Relaxed point defects in MgZnS2 (I-42d)

Each is one defect in a periodic cell, named by the atoms that it adds and removes. Nearby atoms may have rearranged, and its site needn't be the most stable one. Unless it was free, the lattice is the bulk crystal's, which may come from another functional.

One S vacancy (Mg12S23Zn12, charge +2), relaxed in r2SCAN+rVV10:
47
Lattice="2.7606 -8.2817 -5.4845 2.7606 8.2817 -5.4845 8.2817 -2.7606 5.4845" pbc="T T T"
Mg 5.525 -2.767 -8.288
Zn 8.568 -0.339 -7.863
Mg 5.223 3.081 -7.913
S 4.118 -4.222 -6.893
S 4.143 1.267 -6.857
S 6.864 -1.342 -6.817
Zn 5.84 -5.18 -5.828
Mg 2.782 -2.717 -5.513
Zn 11.043 -0.009 -5.467
Mg 8.281 2.751 -5.458
Zn 5.516 5.495 -5.456
Mg 8.292 -2.789 -5.42
Zn 5.528 0.026 -5.438
S 6.796 -4.172 -4.066
S 12.307 -4.135 -4.077
S 4.229 -1.373 -4.127
S 9.742 -1.356 -4.12
S 6.842 1.373 -4.104
S 4.227 4.113 -4.134
Mg 8.324 -5.55 -2.756
Mg 2.765 0 -2.775
Zn 5.565 2.765 -2.77
Zn 5.522 -2.693 -2.747
Zn 10.986 -2.738 -2.736
Mg 8.299 0.011 -2.718
S 9.626 -9.557 -1.411
S 6.912 -6.964 -1.361
S 9.646 -4.059 -1.382
S 1.428 -1.506 -1.407
S 6.91 -1.457 -1.372
S 4.164 1.448 -1.4
S 9.697 1.478 -1.365
S 6.9 4.074 -1.37
S 4.197 -4.026 -1.349
Mg 10.715 5.193 -0.35
Zn 8.27 -2.77 -0.015
Mg 5.556 0.013 -0.008
Mg 11.007 -0.04 0.019
Zn 8.275 2.747 -0.007
S 9.592 -6.876 1.313
S 4.02 -1.331 1.344
S 6.978 -4.131 1.363
S 9.566 -1.413 1.37
S 7.004 1.373 1.357
Zn 8.263 -5.525 2.688
Mg 5.483 -2.762 2.676
Zn 8.289 -0.032 2.693

One Mg vacancy (Mg11S24Zn12, charge -2), relaxed in r2SCAN+rVV10:
47
Lattice="2.7606 -8.2817 -5.4845 2.7606 8.2817 -5.4845 8.2817 -2.7606 5.4845" pbc="T T T"
Mg 5.491 -2.7 -8.3
S 4.165 -4.201 -6.876
S 6.903 -1.291 -6.86
S 4.135 1.291 -6.858
Mg 2.762 -2.783 -5.486
Mg 8.293 -2.752 -5.504
Zn 5.514 -0.007 -5.485
Zn 5.468 -5.559 -5.444
S 4.203 -6.957 -4.187
S 12.372 -4.091 -4.166
S 6.836 -4.132 -4.121
S 4.201 -1.369 -4.1
S 9.738 -1.369 -4.121
S 6.821 1.379 -4.104
S 4.231 4.14 -4.125
Zn 5.487 -8.234 -2.817
Mg 2.802 -5.603 -2.824
Zn 11.085 -2.818 -2.806
Mg 8.278 -5.532 -2.737
Zn 5.508 -2.781 -2.75
Mg 2.683 -0.035 -2.667
Mg 8.292 -0.005 -2.737
Zn 5.509 2.77 -2.73
S 6.895 -6.992 -1.37
S 4.134 -4.091 -1.389
S 9.66 -4.059 -1.366
S 6.889 -1.467 -1.371
S 4.143 1.456 -1.37
S 9.655 1.457 -1.369
S 6.907 4.052 -1.374
S 9.725 -9.612 -1.314
S 1.332 -1.44 -1.311
Zn 8.344 -8.323 -0.058
Zn 2.731 -2.714 -0.06
Mg 5.527 -5.523 -0.006
Zn 8.285 -2.762 0.018
Mg 5.497 -0.013 0.021
Mg 11.041 -0.001 -0.003
Zn 8.327 2.805 0.063
S 9.584 -6.911 1.379
S 6.987 -4.151 1.37
S 4.082 -1.422 1.395
S 9.58 -1.371 1.379
S 6.97 1.379 1.362
Zn 8.355 -5.488 2.797
Mg 5.599 -2.73 2.814
Zn 8.22 -0.028 2.803

One Zn vacancy (Mg12S24Zn11, charge -2), relaxed in r2SCAN+rVV10:
47
Lattice="2.7606 -8.2817 -5.4845 2.7606 8.2817 -5.4845 8.2817 -2.7606 5.4845" pbc="T T T"
Mg 5.518 -0.006 -10.95
Mg 5.564 -2.71 -8.195
Zn 8.244 -0.071 -8.202
Mg 5.481 2.708 -8.182
S 4.133 -4.216 -6.869
S 6.889 -1.273 -6.865
S 4.136 1.283 -6.857
Zn 5.522 -5.513 -5.487
Mg 8.212 -2.701 -5.532
Zn 11.027 0.012 -5.484
Mg 2.811 2.707 -5.519
Zn 5.528 5.498 -5.483
Mg 2.811 -2.71 -5.445
Mg 8.239 2.691 -5.445
S 4.229 -6.896 -4.126
S 6.818 -4.135 -4.108
S 12.325 -4.136 -4.106
S 4.239 -1.375 -4.119
S 9.719 -1.369 -4.141
S 6.809 1.37 -4.108
S 4.213 4.146 -4.114
Mg 8.283 -5.508 -2.75
Zn 5.437 -2.732 -2.772
Mg 2.82 -0.047 -2.779
Mg 8.242 0.038 -2.783
Zn 5.591 2.736 -2.79
Zn 11.059 -2.675 -2.715
Zn 11.048 2.736 -2.74
Mg 8.275 5.504 -2.746
S 9.661 -9.588 -1.374
S 6.91 -6.982 -1.399
S 4.145 -4.09 -1.355
S 9.665 -4.064 -1.379
S 1.375 -1.46 -1.365
S 6.915 -1.482 -1.377
S 9.668 1.449 -1.354
S 4.142 1.478 -1.375
S 6.892 4.081 -1.346
Zn 8.289 -2.77 -0.001
Mg 5.532 -0.001 -0.043
Zn 8.293 2.776 -0.013
S 4.093 -1.378 1.345
S 9.596 -6.903 1.357
S 6.985 -4.155 1.368
S 9.585 -1.389 1.385
S 6.982 1.38 1.355
Zn 8.288 -0.002 2.737

One interstitial S atom (Mg12S25Zn12, charge -2), loosely relaxed in r2SCAN+rVV10:
49
Lattice="2.7606 -8.2817 -5.4845 2.7606 8.2817 -5.4845 8.2817 -2.7606 5.4845" pbc="T T T"
Mg 5.556 -0.043 -10.874
Mg 5.485 -2.783 -8.189
Zn 8.287 -0.017 -8.172
S 4.165 1.311 -6.892
S 6.93 -1.365 -6.824
S 4.317 -4.285 -6.704
Mg 8.271 -3.028 -5.486
Zn 5.524 -0.029 -5.492
Zn 11.038 -0.041 -5.511
Zn 5.837 -5.495 -5.358
Zn 5.469 5.573 -5.371
S 8.29 -5.473 -5.318
S 4.115 -1.41 -4.241
S 9.714 -1.44 -4.178
S 4.291 -6.885 -4.089
S 12.31 -4.191 -4.111
S 6.818 1.367 -4.147
S 4.181 4.145 -4.081
S 6.591 -3.815 -3.71
Mg 8.299 -5.507 -2.9
Mg 2.569 -0.211 -2.905
Mg 2.81 -5.495 -2.756
Zn 11.054 -2.752 -2.781
Mg 8.241 -0.062 -2.793
Zn 10.95 2.707 -2.751
Zn 5.517 2.741 -2.656
Zn 5.286 -2.493 -2.53
S 7.15 4.272 -1.756
S 3.914 1.241 -1.703
S 6.94 -6.969 -1.386
S 9.669 -4.066 -1.443
S 1.28 -1.543 -1.352
S 9.581 1.421 -1.386
S 9.761 -9.629 -1.284
S 4.033 -4.014 -1.258
S 6.811 -1.277 -1.257
Zn 8.261 -2.73 -0.154
Mg 11.002 -5.612 -0.104
Mg 5.515 -5.515 -0.031
Mg 11.039 0.006 -0.015
Mg 5.53 0.375 0.034
Zn 8.064 2.743 -0.006
S 7.058 -4.143 1.249
S 9.593 -1.462 1.258
S 4.074 -1.214 1.286
S 9.562 -6.926 1.371
S 7.307 1.145 1.706
Mg 5.721 -2.53 2.497
Zn 8.587 -0.177 2.933

One interstitial S atom (Mg12S25Zn12, charge -1, atomic moments summing to 0.7 μB), loosely relaxed in r2SCAN+rVV10:
49
Lattice="2.7606 -8.2817 -5.4845 2.7606 8.2817 -5.4845 8.2817 -2.7606 5.4845" pbc="T T T"
Mg 5.578 -2.813 -8.244
Zn 8.269 -0.024 -8.21
S 4.17 -4.278 -6.909
S 4.232 1.258 -6.88
S 6.97 -1.398 -6.84
Zn 5.352 -5.859 -5.78
Mg 2.833 -2.854 -5.513
Mg 8.343 -2.947 -5.48
Zn 5.577 -0.079 -5.497
Mg 2.809 2.726 -5.548
Mg 8.297 2.698 -5.494
S 7.27 -5.169 -4.871
S 4.152 -6.997 -4.153
S 4.257 -1.481 -4.168
S 9.925 -1.408 -4.248
S 12.389 -4.221 -4.143
S 6.891 1.258 -4.128
S 4.259 4.101 -4.147
S 7.33 -3.093 -3.245
Mg 2.629 -0.211 -2.966
Mg 2.795 -5.528 -2.778
Zn 11.112 -2.787 -2.785
Mg 8.219 -0.348 -2.79
Zn 5.558 2.665 -2.798
Zn 10.979 2.661 -2.792
Mg 8.342 -5.341 -2.685
Zn 5.366 -2.44 -2.379
S 4.041 1.232 -1.736
S 9.698 -9.613 -1.461
S 9.634 1.304 -1.476
S 7.018 4.003 -1.523
S 6.939 -6.953 -1.436
S 1.322 -1.55 -1.424
S 4.123 -4.075 -1.328
S 9.822 -4.01 -1.252
S 6.739 -1.129 -0.981
Zn 8.352 -8.263 -0.098
Zn 8.238 -2.689 -0.076
Zn 8.331 2.679 -0.083
Mg 10.992 5.452 -0.062
Zn 2.749 -2.736 0.01
Mg 5.338 0.52 0.212
S 9.621 -6.92 1.338
S 7.022 -4.168 1.287
S 9.606 -1.388 1.296
S 4.04 -1.3 1.332
S 7.144 1.481 1.515
Mg 5.549 -2.737 2.599
Zn 8.343 -0.05 2.678

One interstitial Mg atom (Mg13S24Zn12, charge +2), loosely relaxed in r2SCAN+rVV10:
49
Lattice="2.7606 -8.2817 -5.4845 2.7606 8.2817 -5.4845 8.2817 -2.7606 5.4845" pbc="T T T"
Mg 5.531 -2.743 -8.251
Mg 5.507 2.759 -8.217
S 4.119 -4.199 -6.904
S 6.871 -1.254 -6.901
S 4.137 1.306 -6.845
Zn 5.344 -5.518 -5.503
Mg 2.788 -2.767 -5.453
Mg 8.284 -2.529 -5.488
Zn 5.515 0.02 -5.509
Mg 8.28 2.762 -5.473
Zn 11.052 0.028 -5.44
S 4.19 4.154 -4.157
S 4.209 -6.904 -4.112
S 6.877 -4.165 -4.143
S 12.341 -4.103 -4.088
S 4.266 -1.379 -4.12
S 9.777 -1.348 -4.073
S 6.84 1.351 -4.126
Zn 5.512 2.759 -2.95
Zn 5.529 -8.265 -2.761
Mg 2.717 -0.062 -2.805
Zn 5.475 -2.717 -2.692
Zn 11.042 -2.742 -2.71
Mg 8.302 0.016 -2.73
Mg 8.287 -5.521 -2.506
S 9.638 -9.565 -1.351
S 4.159 -4.07 -1.381
S 1.383 -1.463 -1.369
S 6.964 -1.519 -1.404
S 4.152 1.427 -1.386
S 9.674 1.481 -1.384
S 6.871 4.077 -1.372
S 6.87 -7.019 -1.333
S 9.716 -4.044 -1.316
Zn 2.757 -2.782 -0.032
Zn 8.305 -2.787 0.031
Mg 5.51 -0.245 -0.015
Mg 11.025 -0.008 -0.026
Mg 5.512 2.75 -0.001
Zn 8.445 2.778 0.017
S 6.918 1.388 1.339
S 9.6 -6.887 1.381
S 6.985 -4.142 1.373
S 4.023 -1.439 1.404
S 9.572 -1.362 1.375
Zn 8.304 -5.509 2.728
Mg 5.567 -2.741 2.724
Zn 8.305 -0.078 2.798
Mg 8.28 -2.762 5.472

One interstitial Zn atom (Mg12S24Zn13, charge +1, atomic moments summing to 0.6 μB), relaxed in r2SCAN+rVV10:
49
Lattice="2.7606 -8.2817 -5.4845 2.7606 8.2817 -5.4845 8.2817 -2.7606 5.4845" pbc="T T T"
Mg 5.559 -2.743 -8.201
Zn 8.28 0.015 -8.195
S 4.179 1.293 -6.865
S 4.18 -4.195 -6.825
S 6.925 -1.289 -6.83
Mg 2.793 -8.274 -5.453
Zn 5.533 -5.52 -5.46
Mg 8.3 -2.752 -5.476
Mg 2.774 -2.736 -5.488
Zn 5.551 0.007 -5.482
Mg 2.903 2.781 -5.49
S 4.25 -6.891 -4.1
S 6.833 -4.132 -4.115
S 12.375 -4.121 -4.07
S 4.225 -1.352 -4.129
S 9.763 -1.37 -4.114
S 6.828 1.399 -4.106
S 4.258 4.165 -4.078
Mg 2.78 -5.516 -2.75
Zn 5.438 -2.822 -2.804
Mg 8.301 0.018 -2.802
Mg 8.229 -5.457 -2.666
Zn 11.06 -2.722 -2.741
Mg 2.847 -0.019 -2.674
Zn 5.56 2.777 -2.732
S 4.128 -4.064 -1.355
S 9.687 -4.023 -1.372
S 6.84 -1.493 -1.4
S 4.169 1.508 -1.36
S 9.762 1.54 -1.402
S 6.926 4.069 -1.358
S 9.66 -9.587 -1.317
S 6.902 -6.975 -1.346
S 1.429 -1.43 -1.337
Zn 8.284 -8.251 0.023
Mg 5.523 -5.507 0.007
Zn 2.782 -2.757 0.023
Zn 8.288 -2.814 -0.006
Mg 5.428 0.011 0.026
Zn 8.303 0.031 -0.034
Zn 8.328 2.875 0.014
S 9.618 -6.886 1.361
S 6.995 -4.114 1.371
S 4.058 -1.38 1.417
S 9.627 -1.367 1.439
S 6.979 1.415 1.45
Zn 8.405 -5.423 2.682
Mg 5.541 -2.746 2.761
Zn 8.294 0.007 2.915

S in place of one Mg atom (Mg11S25Zn12, charge +2), loosely relaxed in r2SCAN+rVV10:
48
Lattice="2.7606 -8.2817 -5.4845 2.7606 8.2817 -5.4845 8.2817 -2.7606 5.4845" pbc="T T T"
Mg 5.61 -2.789 -8.196
Mg 5.423 2.763 -8.25
Zn 8.349 -0.185 -8.117
S 4.117 -4.185 -6.893
S 6.875 -1.315 -6.79
S 4.156 1.295 -6.835
Zn 5.555 -5.451 -5.637
Mg 8.25 2.775 -5.469
S 2.806 8.218 -5.471
Mg 8.242 -2.813 -5.436
Zn 5.508 0.009 -5.421
Mg 2.76 2.733 -5.448
Zn 5.62 5.405 -5.383
S 4.08 -7.15 -4.242
S 12.529 -4 -4.206
S 9.722 -1.361 -4.151
S 6.721 -4.197 -4.1
S 4.189 -1.372 -4.088
S 6.826 1.379 -4.089
S 4.234 4.104 -4.089
Mg 8.274 -5.518 -2.771
Zn 10.99 2.756 -2.765
Zn 5.487 -2.744 -2.728
Zn 10.979 -2.597 -2.696
Mg 2.764 0.025 -2.723
Mg 8.269 -0.015 -2.733
Zn 5.54 2.735 -2.723
S 9.544 -9.388 -1.423
S 6.823 -6.942 -1.43
S 4.108 -4.101 -1.42
S 9.689 -4.045 -1.441
S 6.899 -1.487 -1.373
S 9.702 1.438 -1.374
S 6.898 4.089 -1.376
S 4.156 1.443 -1.347
S 1.429 -1.54 -1.248
Zn 8.268 2.73 -0.15
Zn 8.19 -8.177 0.006
Mg 11.038 -5.481 -0.016
Zn 8.3 -2.766 -0.024
Mg 5.584 0.011 0.012
S 7.05 1.464 1.342
S 9.563 -6.851 1.356
S 6.996 -4.126 1.363
S 4.095 -1.38 1.364
S 9.568 -1.405 1.392
Mg 5.549 -2.751 2.748
Zn 8.296 0.026 2.697

S in place of one Mg atom (Mg11S25Zn12, charge +4), relaxed in r2SCAN+rVV10:
48
Lattice="2.7606 -8.2817 -5.4845 2.7606 8.2817 -5.4845 8.2817 -2.7606 5.4845" pbc="T T T"
Mg 5.601 -2.705 -8.241
Mg 5.421 2.791 -8.236
Zn 8.421 -0.284 -8.001
S 4.128 -4.135 -6.917
S 4.192 1.287 -6.857
S 6.848 -1.305 -6.764
Zn 5.651 -5.35 -5.737
Mg 2.809 2.733 -5.496
Mg 8.18 -2.838 -5.413
Zn 5.488 0.021 -5.379
Zn 10.843 0.212 -5.255
Zn 5.707 5.346 -5.222
S 4.036 -7.123 -4.363
S 12.534 -3.888 -4.358
S 9.696 -1.387 -4.158
S 6.689 -4.224 -4.06
S 4.165 -1.362 -4.069
S 6.834 1.413 -4.122
S 4.2 4.121 -4.076
Zn 10.831 2.709 -2.85
Mg 8.29 -5.521 -2.785
Mg 8.223 -0.019 -2.759
Zn 5.469 -2.726 -2.737
Mg 2.79 0.089 -2.744
Zn 5.532 2.726 -2.747
Mg 8.322 5.37 -2.707
Zn 10.931 -2.525 -2.634
S 9.691 -4.047 -1.473
S 6.914 -7.001 -1.417
S 4.051 -4.026 -1.411
S 6.883 -1.487 -1.397
S 9.683 1.412 -1.383
S 4.182 1.439 -1.343
S 6.85 4.058 -1.335
S 9.929 -9.77 -1.169
S 1.172 -1.268 -1.143
Zn 8.134 2.576 -0.216
Mg 5.472 -5.509 -0.071
Zn 8.289 -2.767 -0.096
Mg 11.039 -5.434 -0.031
S 0.014 0.012 -0.01
Mg 5.577 -0.029 0.007
S 6.98 -4.127 1.283
S 9.608 -1.438 1.307
S 9.582 -6.802 1.38
S 7.036 1.372 1.395
S 4.165 -1.406 1.456
Zn 8.534 0.083 2.562

S in place of one Mg atom (Mg11S25Zn12, charge -2), loosely relaxed in r2SCAN+rVV10:
48
Lattice="2.7606 -8.2817 -5.4845 2.7606 8.2817 -5.4845 8.2817 -2.7606 5.4845" pbc="T T T"
Mg 5.524 -2.695 -8.226
S 4.169 -4.184 -6.838
S 6.913 -1.276 -6.804
S 4.148 1.294 -6.849
Mg 8.318 -2.752 -5.501
Mg 2.767 -2.744 -5.454
Mg 8.258 2.696 -5.497
Mg 2.807 2.822 -5.538
Zn 5.486 -5.552 -5.401
Zn 5.467 -0.022 -5.429
Zn 11.026 0.036 -5.415
Zn 5.625 5.418 -5.354
S 4.308 -6.987 -4.104
S 6.803 -4.061 -4.107
S 12.372 -4.128 -4.079
S 9.746 -1.381 -4.079
S 6.806 1.362 -4.067
S 4.079 -1.261 -4.032
S 4.222 4.098 -4.033
Zn 5.575 -8.319 -2.78
Mg 2.861 -5.66 -2.788
Zn 11.092 -2.832 -2.752
Zn 5.412 -2.711 -2.768
Zn 11.092 2.664 -2.767
Mg 8.232 -5.482 -2.732
Mg 8.265 -0.023 -2.705
Zn 5.503 2.722 -2.661
Mg 2.319 0.131 -2.536
S 9.53 -9.195 -1.568
S 6.903 -6.988 -1.358
S 4.168 -4.131 -1.376
S 9.652 -4.056 -1.356
S 1.532 -1.812 -1.386
S 6.836 -1.464 -1.366
S 9.633 1.475 -1.385
S 6.945 4.083 -1.398
S 4.072 1.434 -1.346
Zn 8.264 -2.744 -0.018
Mg 5.434 -0.039 0.043
Zn 8.337 2.869 0.043
S 9.529 -1.238 1.249
S 7.056 -4.272 1.262
S 6.893 1.501 1.265
S 9.663 -6.983 1.384
S 4.181 -1.533 1.483
Zn 8.289 0.22 2.623
Mg 5.903 -2.888 2.884
S 8.222 -2.685 4.169

S in place of one Mg atom (Mg11S25Zn12, charge -4), relaxed in r2SCAN+rVV10:
48
Lattice="2.7606 -8.2817 -5.4845 2.7606 8.2817 -5.4845 8.2817 -2.7606 5.4845" pbc="T T T"
S 5.772 0.075 -9.75
Zn 7.82 -0.209 -8.859
Mg 5.55 -2.119 -8.647
S 4.203 -4.165 -6.932
S 6.999 -1.232 -6.832
S 4.115 1.303 -6.812
Zn 5.65 -5.278 -5.57
Mg 8.534 -2.524 -5.56
Zn 5.523 -0.023 -5.519
S 7.049 -3.754 -4.228
S 4.172 -1.372 -4.174
S 4.109 4.245 -4.191
S 6.781 1.413 -4.12
S 9.857 -1.281 -3.998
S 11.542 -4.696 -3.664
S 5.599 -6.318 -3.571
Mg 3.107 -6.093 -3.029
Zn 5.421 2.851 -2.864
Mg 7.95 -5.605 -2.793
Zn 5.481 -2.804 -2.815
Mg 2.636 -0.012 -2.823
Mg 8.222 -0.005 -2.754
Zn 10.936 -2.795 -2.621
S 4.178 -4.22 -1.459
S 1.406 -1.541 -1.501
S 4.075 1.5 -1.534
S 6.846 4.08 -1.47
S 9.717 -9.63 -1.4
S 6.777 -1.434 -1.387
S 9.59 1.478 -1.406
S 9.426 -4.068 -1.264
S 7.148 -7.034 -1.01
Zn 2.738 -2.896 -0.248
Mg 10.999 -5.56 -0.102
Mg 5.24 -0.052 -0.072
Mg 5.598 -5.581 -0.017
Mg 10.982 0.03 -0.031
Zn 8.016 2.646 -0.05
Zn 8.593 -8.331 0.098
Zn 8.133 -2.737 0.059
S 3.981 -1.593 1.264
S 9.49 -1.312 1.331
S 6.684 1.216 1.3
S 6.946 -4.175 1.442
S 9.892 -7.041 1.5
Zn 8.404 -5.622 2.675
Mg 5.558 -2.699 2.762
Zn 8.173 0.072 2.788

S in place of one Mg atom (Mg11S25Zn12, charge +3, atomic moments summing to 0.7 μB), loosely relaxed in r2SCAN+rVV10:
48
Lattice="2.7606 -8.2817 -5.4845 2.7606 8.2817 -5.4845 8.2817 -2.7606 5.4845" pbc="T T T"
Mg 5.621 -2.793 -8.174
Mg 5.421 2.758 -8.245
Zn 8.348 -0.207 -8.093
S 4.111 -4.182 -6.881
S 6.879 -1.326 -6.764
S 4.179 1.281 -6.829
Zn 5.629 -5.382 -5.68
Mg 2.763 -2.701 -5.492
Mg 8.24 2.771 -5.512
Mg 8.241 -2.825 -5.414
Zn 5.509 -0.007 -5.393
Zn 10.946 0.112 -5.435
Mg 2.786 2.724 -5.449
S 2.861 8.183 -5.436
Zn 5.649 5.378 -5.318
S 4.11 -7.196 -4.256
S 12.603 -4.006 -4.265
S 9.735 -1.375 -4.15
S 6.712 -4.189 -4.071
S 4.16 -1.354 -4.056
S 6.837 1.387 -4.103
S 4.233 4.102 -4.074
Mg 8.277 -5.516 -2.779
Mg 8.262 -0.023 -2.754
Zn 10.872 2.696 -2.843
Mg 8.28 5.459 -2.768
Zn 5.477 -2.723 -2.726
Mg 2.76 0.083 -2.72
Zn 5.553 2.721 -2.729
Zn 10.947 -2.556 -2.642
S 9.499 -9.352 -1.513
S 9.698 -4.057 -1.452
S 6.856 -6.967 -1.435
S 4.075 -4.066 -1.423
S 6.902 -1.485 -1.384
S 9.704 1.411 -1.374
S 6.888 4.077 -1.362
S 4.173 1.445 -1.34
S 1.284 -1.398 -1.109
Zn 8.244 2.684 -0.19
Zn 8.314 -2.766 -0.065
Mg 5.595 0.004 0.008
S 6.991 -4.122 1.314
S 7.053 1.46 1.347
S 9.572 -6.838 1.367
S 4.107 -1.376 1.379
S 9.564 -1.404 1.37
Zn 8.338 0.047 2.667

S in place of one Mg atom (Mg11S25Zn12, charge -1, atomic moments summing to 0.6 μB), loosely relaxed in r2SCAN+rVV10:
48
Lattice="2.7606 -8.2817 -5.4845 2.7606 8.2817 -5.4845 8.2817 -2.7606 5.4845" pbc="T T T"
Mg 5.493 -2.702 -8.254
Zn 8.244 -0.019 -8.254
Mg 5.549 2.644 -8.271
S 4.154 -4.192 -6.85
S 6.895 -1.295 -6.829
S 4.132 1.282 -6.844
Zn 5.5 -5.535 -5.458
Mg 8.276 -2.76 -5.481
Mg 2.759 -2.746 -5.472
Zn 5.503 -0.008 -5.453
Mg 8.315 2.717 -5.451
Mg 2.781 2.786 -5.516
Zn 11.002 -0.003 -5.424
Zn 5.631 5.373 -5.395
S 4.246 -6.953 -4.162
S 6.784 -4.098 -4.103
S 12.341 -4.111 -4.087
S 9.72 -1.389 -4.08
S 4.147 -1.304 -4.077
S 6.821 1.373 -4.077
S 4.215 4.113 -4.068
Zn 5.44 -2.732 -2.752
Mg 8.237 -5.504 -2.741
Zn 11.059 -2.828 -2.743
Mg 8.265 -0.016 -2.702
Zn 11.071 2.684 -2.744
Zn 5.52 2.751 -2.702
Mg 2.563 0.093 -2.65
S 9.619 -9.362 -1.488
S 6.896 -7.015 -1.374
S 4.183 -4.166 -1.383
S 1.608 -1.763 -1.45
S 6.851 -1.476 -1.364
S 4.122 1.463 -1.361
S 9.644 1.475 -1.366
S 6.908 4.076 -1.368
S 9.622 -4.067 -1.349
Zn 8.262 -2.748 -0.001
Mg 5.471 -0.016 0.005
Zn 8.331 2.852 0.052
S 9.537 -1.294 1.304
S 6.913 1.46 1.293
S 9.612 -6.957 1.367
S 7.019 -4.159 1.396
S 4.088 -1.434 1.413
Zn 8.285 0.171 2.645
Mg 5.59 -2.773 2.796
S 8.532 -2.599 4.452

S in place of one Mg atom (Mg11S25Zn12, charge -3, atomic moments summing to 0.7 μB), relaxed in r2SCAN+rVV10:
48
Lattice="2.7606 -8.2817 -5.4845 2.7606 8.2817 -5.4845 8.2817 -2.7606 5.4845" pbc="T T T"
S 5.906 0.122 -9.648
Zn 7.96 -0.213 -8.555
Mg 5.537 -2.372 -8.444
Mg 5.726 2.283 -8.434
S 4.169 -4.08 -7.028
S 4.076 1.251 -6.802
S 6.952 -1.321 -6.74
Zn 5.648 -5.231 -5.673
Mg 8.543 -2.605 -5.517
Zn 5.492 -0.031 -5.475
Mg 8.319 2.682 -5.521
S 6.988 -3.801 -4.215
S 4.134 4.221 -4.183
S 11.95 -4.24 -4.136
S 4.141 -1.377 -4.13
S 6.774 1.394 -4.12
S 9.833 -1.303 -3.994
S 5.347 -6.29 -3.697
Zn 5.44 2.836 -2.858
Mg 7.871 -5.632 -2.818
Zn 5.456 -2.792 -2.774
Mg 2.617 -0.01 -2.766
Mg 8.216 -0.016 -2.756
Zn 10.922 -2.863 -2.641
S 4.092 1.506 -1.508
S 6.865 4.072 -1.49
S 9.747 -9.628 -1.384
S 4.137 -4.181 -1.421
S 9.469 -4.183 -1.37
S 1.359 -1.517 -1.446
S 6.804 -1.447 -1.364
S 9.597 1.456 -1.415
S 6.986 -7.144 -1.152
Zn 2.736 -2.817 -0.187
Zn 8.087 2.67 -0.063
Zn 8.495 -8.346 0.034
Mg 11 -5.571 -0.047
Zn 8.207 -2.79 -0.01
Mg 5.333 -0.003 -0.035
Mg 10.985 0.021 -0.03
S 4.03 -1.522 1.313
S 9.493 -1.344 1.317
S 6.769 1.351 1.337
S 6.978 -4.205 1.371
S 9.784 -7.04 1.452
Zn 8.389 -5.595 2.7
Mg 5.614 -2.729 2.75
Zn 8.162 0.035 2.745

S in place of one Zn atom (Mg12S25Zn11, charge +4), relaxed in r2SCAN+rVV10:
48
Lattice="2.7606 -8.2817 -5.4845 2.7606 8.2817 -5.4845 8.2817 -2.7606 5.4845" pbc="T T T"
Mg 5.389 -2.81 -8.288
S 4.158 -4.255 -6.85
S 6.759 -1.126 -6.687
S 4.305 1.11 -6.712
Zn 5.505 -5.544 -5.477
S 5.518 -0.005 -5.481
Mg 8.397 -2.845 -5.355
S 4.392 -1.222 -4.27
S 6.629 1.22 -4.25
S 12.35 -4.166 -4.198
S 4.199 -6.928 -4.146
S 6.827 -4.173 -4.114
S 9.839 -1.382 -4.084
S 4.215 4.21 -4.133
Zn 5.681 -8.06 -2.87
Zn 10.905 -3.029 -2.888
Mg 2.891 -5.454 -2.816
Mg 8.294 -5.568 -2.725
Mg 8.353 -0.135 -2.675
Mg 2.681 0.138 -2.703
Zn 5.745 -2.918 -2.578
Zn 5.259 2.947 -2.558
S 1.423 -1.473 -1.454
S 9.651 1.467 -1.451
S 9.685 -9.582 -1.393
S 4.122 -3.994 -1.373
S 6.886 4.041 -1.411
S 6.914 -6.999 -1.304
S 9.623 -4.057 -1.335
S 6.88 -1.436 -1.324
S 4.14 1.43 -1.323
Mg 10.954 -5.629 -0.114
Mg 5.562 -5.442 -0.093
Zn 8.377 -8.304 -0.015
Zn 8.241 -2.758 0.043
Zn 2.756 -2.663 -0.004
Zn 8.252 2.701 -0.044
Mg 5.506 -0.011 0.089
Mg 10.942 0.113 0.078
S 9.564 -1.364 1.333
S 9.602 -6.922 1.411
S 6.95 -4.157 1.369
S 6.998 1.388 1.376
S 4.008 -1.391 1.453
Zn 8.287 -5.502 2.701
Zn 8.271 -0.004 2.729
Mg 5.541 -2.754 2.753
Mg 8.298 -2.787 5.397

S in place of one Zn atom (Mg12S25Zn11, charge +3, atomic moments summing to 0.7 μB), loosely relaxed in r2SCAN+rVV10:
48
Lattice="2.7606 -8.2817 -5.4845 2.7606 8.2817 -5.4845 8.2817 -2.7606 5.4845" pbc="T T T"
Mg 5.428 -2.808 -8.276
S 4.149 -4.244 -6.849
S 6.859 -1.227 -6.799
S 4.191 1.202 -6.807
Zn 5.517 -5.53 -5.484
S 5.517 -0.005 -5.475
Mg 8.362 -2.826 -5.409
S 12.353 -4.154 -4.168
S 4.319 -1.306 -4.176
S 6.711 1.317 -4.151
S 4.214 -6.916 -4.14
S 6.83 -4.16 -4.112
S 9.801 -1.372 -4.103
S 4.217 4.18 -4.14
Zn 5.621 -8.132 -2.813
Mg 2.85 -5.486 -2.793
Zn 10.957 -2.931 -2.846
Mg 8.292 -5.556 -2.728
Mg 8.327 -0.097 -2.687
Mg 2.697 0.098 -2.704
Zn 5.681 -2.859 -2.635
Zn 5.347 2.864 -2.644
S 9.673 -9.581 -1.383
S 9.648 -4.059 -1.352
S 4.123 -4.008 -1.381
S 1.404 -1.475 -1.427
S 9.647 1.467 -1.422
S 6.892 4.032 -1.413
S 6.909 -6.993 -1.319
S 6.887 -1.448 -1.327
S 4.142 1.439 -1.339
Mg 10.983 -5.596 -0.072
Mg 5.548 -5.463 -0.07
Zn 8.357 -8.286 -0.006
Zn 8.267 -2.769 0.025
Zn 2.755 -2.691 -0.002
Mg 10.965 0.067 0.049
Zn 8.262 2.728 -0.018
Mg 5.508 -0.005 0.069
S 9.598 -6.914 1.414
S 6.961 -4.154 1.365
S 4.018 -1.389 1.435
S 9.566 -1.373 1.352
S 6.995 1.386 1.376
Zn 8.277 -5.509 2.717
Mg 5.539 -2.759 2.748
Zn 8.269 -0.003 2.738
Mg 8.293 -2.774 5.424
